Relaxed crystal structures

TlAgCd2Se4 (Cm), relaxed in r2SCAN+rVV10:
{"group": "Cm", "cell": {"a": 15.878, "b": 4.331, "c": 7.464, "beta": 117.38}, "sites": [["Tl", "2a", 0, 0, 0], ["Ag", "2a", 0.4889, 0, 0.5302], ["Cd", "2a", 0.251, 0, 0.9561], ["Cd", "2a", 0.7375, 0, 0.4257], ["Se", "2a", 0.0643, 0, 0.7342], ["Se", "2a", 0.3039, 0, 0.3409], ["Se", "2a", 0.5479, 0, 0.248], ["Se", "2a", 0.8075, 0, 0.8299]]}

TlAgCd2S4 (I-4), relaxed in r2SCAN+rVV10:
{"group": "I-4", "cell": {"a": 5.842, "c": 11.786}, "sites": [["Ag", "2a", 0, 0, 0], ["Cd", "2b", 0, 0, 0.5], ["Tl", "2c", 0, 0.5, 0.25], ["Cd", "2d", 0, 0.5, 0.75], ["S", "8g", 0.2507, 0.249, 0.1239]]}

TlAgHg2S4 (I-4), relaxed in r2SCAN+rVV10:
{"group": "I-4", "cell": {"a": 5.868, "c": 11.818}, "sites": [["Ag", "2a", 0, 0, 0], ["Hg", "2b", 0, 0, 0.5], ["Tl", "2c", 0, 0.5, 0.25], ["Hg", "2d", 0, 0.5, 0.75], ["S", "8g", 0.2471, 0.2476, 0.1233]]}

TlAgCd2S4 (Pc), relaxed in r2SCAN+rVV10:
{"group": "Pn", "cell": {"a": 8.258, "b": 7.196, "c": 6.775, "beta": 90}, "sites": [["Ag", "2a", 0, 0.837, 0], ["Cd", "2a", 0.4996, 0.8305, -0.0044], ["Tl", "2a", 0.2514, 0.3356, -0.0045], ["Cd", "2a", 0.751, 0.3375, -0.0053], ["S", "2a", 0.002, 0.8365, 0.373], ["S", "2a", 0.5002, 0.8327, 0.3704], ["S", "2a", 0.2518, 0.3307, 0.3717], ["S", "2a", 0.7485, 0.332, 0.3695]]}

TlAgCd2S4 (P-42c), relaxed in r2SCAN+rVV10:
{"group": "P-42c", "cell": {"a": 5.842, "c": 11.785}, "sites": [["Ag", "2e", 0, 0, 0], ["Cd", "2f", 0.5, 0.5, 0], ["Tl", "2d", 0, 0.5, 0.25], ["Cd", "2b", 0.5, 0, 0.25], ["S", "8n", 0.2498, 0.248, 0.1238]]}

TlAgCd2Se4 (I-4), relaxed in r2SCAN+rVV10:
{"group": "I-4", "cell": {"a": 6.1, "c": 12.276}, "sites": [["Ag", "2a", 0, 0, 0], ["Cd", "2b", 0, 0, 0.5], ["Tl", "2c", 0, 0.5, 0.25], ["Cd", "2d", 0, 0.5, 0.75], ["Se", "8g", 0.2506, 0.2467, 0.1227]]}

TlAgCd2S4 (I-4), relaxed in PBEsol:
{"group": "I-4", "cell": {"a": 5.819, "c": 11.713}, "sites": [["Ag", "2a", 0, 0, 0], ["Cd", "2b", 0, 0, 0.5], ["Tl", "2c", 0, 0.5, 0.25], ["Cd", "2d", 0, 0.5, 0.75], ["S", "8g", 0.25, 0.2462, 0.1226]]}
